Relaxed structures: P-3m1 SrMg2As2(10-11) on P-3m1 CaMg2As2(10-11)

1 cell of SrMg2As2(10-11) on 1 of CaMg2As2(10-11), with [1-210] along [1-210]; the film is strained by −1.5% and −3.4% in the plane and +1.1% along its normal. The learned potential PET-MAD placed the film on the substrate, for up to three pairs of terminations. DFT then relaxed up to 6 Å on each side of the interface, with the rest of the substrate held and the rest of the film rigid, and the same atoms of each slab alone.

The interface (24 As, 6 Ca, 24 Mg and 6 Sr atoms), relaxed in r2SCAN+rVV10:
60
Lattice="4.3354 0 0 -2.1677 8.031 0 0 0 51.84" pbc="T T F"
Mg 2.166 3.81 6.676
As -0.001 5.143 7.109
Ca 2.167 7.335 7.476
As 2.166 1.392 7.654
Mg -0.001 2.651 8.472
Mg -0.001 5.541 9.728
As 2.166 6.877 10.453
Ca 2.167 1.017 10.736
As -0.001 3.16 11.051
Mg 2.168 4.477 11.736
Mg 2.168 7.329 13.06
As 2.168 0.606 13.783
Ca 0 2.765 14.057
As 2.168 4.924 14.331
Mg 0 6.232 15.055
Mg 2.168 1.053 16.379
As 0 2.362 17.102
Ca 2.168 4.52 17.376
As 0 6.679 17.651
Mg 2.168 7.988 18.374
Mg 0 2.808 19.698
As 2.167 4.126 20.403
Ca -0.001 6.278 20.672
As -0.001 0.394 20.967
Mg 2.167 1.709 21.67
Mg 2.168 4.574 22.988
As 0 5.885 23.716
Ca 0.001 0 23.998
As 2.168 2.162 24.245
Mg 0 3.477 24.983
Mg 0.001 6.295 26.322
As 2.168 7.568 27.074
Sr 2.167 1.734 27.355
As 0 3.944 27.596
Mg 2.168 5.221 28.351
Mg 2.168 7.999 29.717
As 2.167 1.241 30.496
Sr -0.001 3.447 30.744
As 2.168 5.652 30.982
Mg 0 6.927 31.747
Mg 2.168 1.669 33.132
As 0 2.94 33.911
Sr 2.168 5.14 34.149
As 0.001 7.343 34.391
Mg 0 0.585 35.171
Mg 0 3.357 36.555
As 2.168 4.628 37.335
Sr 0 6.828 37.573
As 0.001 1.001 37.815
Mg 2.168 2.273 38.595
Mg 2.168 5.046 39.979
As 0 6.329 40.707
Sr 0 0.503 40.975
As 2.168 2.715 41.266
Mg 0.001 4.009 42.033
Mg 0.004 6.839 43.313
As 0.004 0.04 44.15
Sr 2.171 2.19 44.432
As 0.005 4.438 44.698
Mg 2.172 5.736 45.164

The strained slab of P-3m1 SrMg2As2(10-11) alone (12 As, 12 Mg and 6 Sr atoms), relaxed in r2SCAN+rVV10:
30
Lattice="4.3354 0 0 -2.1677 8.031 0 0 0 32" pbc="T T F"
Mg -0.003 6.247 6.7
As 2.166 7.543 7.163
Sr 2.162 1.758 7.425
As -0.003 3.905 7.711
Mg 2.166 5.138 8.549
Mg 2.167 7.965 9.828
As 2.167 1.228 10.597
Sr -0.003 3.438 10.89
As 2.168 5.644 11.156
Mg 0 6.927 11.884
Mg 2.168 1.669 13.268
As 0 2.94 14.048
Sr 2.168 5.14 14.285
As 0.001 7.343 14.527
Mg 0 0.585 15.307
Mg 0 3.357 16.692
As 2.168 4.628 17.471
Sr 0 6.828 17.709
As 0.001 1.001 17.951
Mg 2.168 2.273 18.731
Mg 2.168 5.046 20.116
As 0 6.329 20.843
Sr 0 0.503 21.111
As 2.168 2.715 21.402
Mg 0.001 4.009 22.169
Mg 0.004 6.839 23.45
As 0.004 0.04 24.286
Sr 2.171 2.19 24.568
As 0.005 4.438 24.834
Mg 2.172 5.736 25.3
